Relaxed crystal structures

Y4Hf4N7 (P-3m1), relaxed in r2SCAN:
{"group": "P-3m1", "cell": {"a": 3.317, "c": 21.786}, "sites": [["N", "1a", 0, 0, 0], ["Y", "2d", "1/3", "2/3", 0.0645], ["N", "2d", "2/3", "1/3", 0.1356], ["Hf", "2c", 0, 0, 0.1919], ["N", "2d", "1/3", "2/3", 0.2473], ["Y", "2d", "2/3", "1/3", 0.3181], ["N", "2c", 0, 0, 0.3856], ["Hf", "2d", "1/3", "2/3", 0.4403]]}

Ca2Y2Hf4N7 (P-3m1), relaxed in r2SCAN:
{"group": "P-3m1", "cell": {"a": 3.312, "c": 22.167}, "sites": [["N", "1a", 0, 0, 0], ["Ca", "2d", "1/3", "2/3", 0.0617], ["N", "2d", "2/3", "1/3", 0.1469], ["Hf", "2c", 0, 0, 0.1925], ["N", "2d", "1/3", "2/3", 0.2534], ["Y", "2d", "2/3", "1/3", 0.3199], ["N", "2c", 0, 0, 0.3866], ["Hf", "2d", "1/3", "2/3", 0.4417]]}

Ca2Y2Hf4N7 (P3m1), relaxed in r2SCAN:
{"group": "P3m1", "cell": {"a": 3.313, "c": 22.035}, "sites": [["N", "1a", 0, 0, 0], ["Ca", "1b", "1/3", "2/3", 0.0692], ["N", "1c", "2/3", "1/3", 0.1459], ["Hf", "1a", 0, 0, 0.1966], ["N", "1b", "1/3", "2/3", 0.2539], ["Y", "1c", "2/3", "1/3", 0.3233], ["N", "1a", 0, 0, 0.3901], ["Hf", "1b", "1/3", "2/3", 0.4439], ["Hf", "1c", "2/3", "1/3", 0.5644], ["N", "1a", 0, 0, 0.6131], ["Ca", "1b", "1/3", "2/3", 0.6883], ["N", "1c", "2/3", "1/3", 0.7599], ["Hf", "1a", 0, 0, 0.813], ["N", "1b", "1/3", "2/3", 0.868], ["Y", "1c", "2/3", "1/3", 0.9432]]}

Ca6Hf13N19 (R-3), relaxed in r2SCAN:
{"group": "R-3", "cell": {"a": 14.23, "c": 7.994}, "sites": [["N", "3a", 0, 0, 0], ["Hf", "3b", 0, 0, 0.5], ["Ca", "18f", 0.8617, 0.9824, 0.1651], ["Hf", "18f", 0.7543, 0.7183, 0.1631], ["Hf", "18f", 0.7359, 0.8417, 0.4987], ["N", "18f", 0.7141, 0.9654, 0.3412], ["N", "18f", 0.8729, 0.854, 0.3511], ["N", "18f", 0.834, 0.1094, 0.0017]]}

Mg6Hf13N19 (R-3), relaxed in r2SCAN:
{"group": "R-3", "cell": {"a": 13.83, "c": 7.773}, "sites": [["N", "3a", 0, 0, 0], ["Hf", "3b", 0, 0, 0.5], ["Mg", "18f", 0.8696, 0.984, 0.1574], ["Hf", "18f", 0.7563, 0.7209, 0.1603], ["Hf", "18f", 0.7355, 0.8403, 0.4974], ["N", "18f", 0.7194, 0.9659, 0.3342], ["N", "18f", 0.8771, 0.859, 0.3368], ["N", "18f", 0.8401, 0.105, 0.0011]]}

CaYHf3N5 (R3m), relaxed in r2SCAN:
{"group": "R3m", "cell": {"a": 3.273, "c": 82.013}, "sites": [["N", "3a", 0, 0, 0], ["Ca", "3a", 0, 0, 0.3518], ["N", "3a", 0, 0, 0.7059], ["Hf", "3a", 0, 0, 0.0528], ["N", "3a", 0, 0, 0.4024], ["Hf", "3a", 0, 0, 0.7519], ["N", "3a", 0, 0, 0.0999], ["Y", "3a", 0, 0, 0.4517], ["N", "3a", 0, 0, 0.8035], ["Hf", "3a", 0, 0, 0.1516], ["N", "3a", 0, 0, 0.501], ["Hf", "3a", 0, 0, 0.8504], ["N", "3a", 0, 0, 0.1978], ["Ca", "3a", 0, 0, 0.5507], ["N", "3a", 0, 0, 0.9035], ["Hf", "3a", 0, 0, 0.2509], ["N", "3a", 0, 0, 0.6004], ["Hf", "3a", 0, 0, 0.9498], ["N", "3a", 0, 0, 0.2976], ["Y", "3a", 0, 0, 0.6512]]}

CaSmHf3N5 (R3m), relaxed in r2SCAN:
{"group": "R3m", "cell": {"a": 3.285, "c": 83.039}, "sites": [["N", "3a", 0, 0, 0], ["Ca", "3a", 0, 0, 0.3513], ["N", "3a", 0, 0, 0.7053], ["Hf", "3a", 0, 0, 0.0518], ["N", "3a", 0, 0, 0.4013], ["Hf", "3a", 0, 0, 0.7509], ["N", "3a", 0, 0, 0.0978], ["Sm", "3a", 0, 0, 0.4511], ["N", "3a", 0, 0, 0.8045], ["Hf", "3a", 0, 0, 0.1516], ["N", "3a", 0, 0, 0.501], ["Hf", "3a", 0, 0, 0.8503], ["N", "3a", 0, 0, 0.1974], ["Ca", "3a", 0, 0, 0.5501], ["N", "3a", 0, 0, 0.9026], ["Hf", "3a", 0, 0, 0.2498], ["N", "3a", 0, 0, 0.5991], ["Hf", "3a", 0, 0, 0.9484], ["N", "3a", 0, 0, 0.2956], ["Sm", "3a", 0, 0, 0.6503]]}

CaSmHf3N5 (R3m), relaxed in r2SCAN:
{"group": "R3m", "cell": {"a": 3.277, "c": 41.535}, "sites": [["Ca", "3a", 0, 0, 0], ["N", "3a", 0, 0, 0.7045], ["Hf", "3a", 0, 0, 0.3998], ["N", "3a", 0, 0, 0.0957], ["Sm", "3a", 0, 0, 0.8018], ["N", "3a", 0, 0, 0.5083], ["Hf", "3a", 0, 0, 0.2023], ["N", "3a", 0, 0, 0.9015], ["Hf", "3a", 0, 0, 0.6], ["N", "3a", 0, 0, 0.294]]}

CaSmHf3N5 (P63mc), relaxed in r2SCAN:
{"group": "P6_3mc", "cell": {"a": 3.274, "c": 28.002}, "sites": [["N", "2b", "1/3", "2/3", 0], ["Hf", "2b", "1/3", "2/3", 0.5505], ["N", "2a", 0, 0, 0.0894], ["Ca", "2b", "1/3", "2/3", 0.1492], ["N", "2b", "1/3", "2/3", 0.7045], ["Hf", "2a", 0, 0, 0.2474], ["N", "2b", "1/3", "2/3", 0.2903], ["Sm", "2b", "1/3", "2/3", 0.8492], ["N", "2a", 0, 0, 0.4093], ["Hf", "2b", "1/3", "2/3", 0.4478]]}

Y6Hf5N9 (R-3m), relaxed in r2SCAN:
{"group": "R-3m", "cell": {"a": 3.345, "c": 89.88}, "sites": [["N", "3a", 0, 0, 0], ["Y", "6c", 0, 0, 0.3492], ["N", "6c", 0, 0, 0.6988], ["Y", "6c", 0, 0, 0.0475], ["N", "6c", 0, 0, 0.3981], ["Hf", "6c", 0, 0, 0.7445], ["Hf", "6c", 0, 0, 0.1067], ["N", "6c", 0, 0, 0.4533], ["Y", "6c", 0, 0, 0.8027], ["N", "6c", 0, 0, 0.1533], ["Hf", "3b", 0, 0, 0.5]]}

Y32ON31 (Pm-3m), no spin, relaxed in r2SCAN:
{"group": "Pm-3m", "cell": {"a": 9.783}, "sites": [["O", "1a", 0, 0, 0], ["N", "1b", 0.5, 0.5, 0.5], ["N", "3c", 0, 0.5, 0.5], ["N", "3d", 0.5, 0, 0], ["N", "12i", 0, 0.2485, 0.2485], ["N", "12j", 0.5, 0.2497, 0.2497], ["Y", "6e", 0.2541, 0, 0], ["Y", "6f", 0.2504, 0.5, 0.5], ["Y", "12h", 0.2508, 0.5, 0], ["Y", "8g", 0.2502, 0.2502, 0.2502]]}

Y6Hf5N9 (R3m), relaxed in r2SCAN:
{"group": "R3m", "cell": {"a": 3.326, "c": 90.908}, "sites": [["Hf", "3a", 0, 0, 0], ["N", "3a", 0, 0, 0.3467], ["Y", "3a", 0, 0, 0.6961], ["N", "3a", 0, 0, 0.0461], ["Hf", "3a", 0, 0, 0.3931], ["N", "3a", 0, 0, 0.7396], ["Y", "3a", 0, 0, 0.0893], ["Y", "3a", 0, 0, 0.4574], ["N", "3a", 0, 0, 0.807], ["Hf", "3a", 0, 0, 0.1535], ["N", "3a", 0, 0, 0.5006], ["Y", "3a", 0, 0, 0.8505], ["N", "3a", 0, 0, 0.1995], ["Y", "3a", 0, 0, 0.5483], ["N", "3a", 0, 0, 0.8985], ["Hf", "3a", 0, 0, 0.2453], ["N", "3a", 0, 0, 0.592], ["Y", "3a", 0, 0, 0.9423], ["N", "3a", 0, 0, 0.2916], ["Hf", "3a", 0, 0, 0.6382]]}
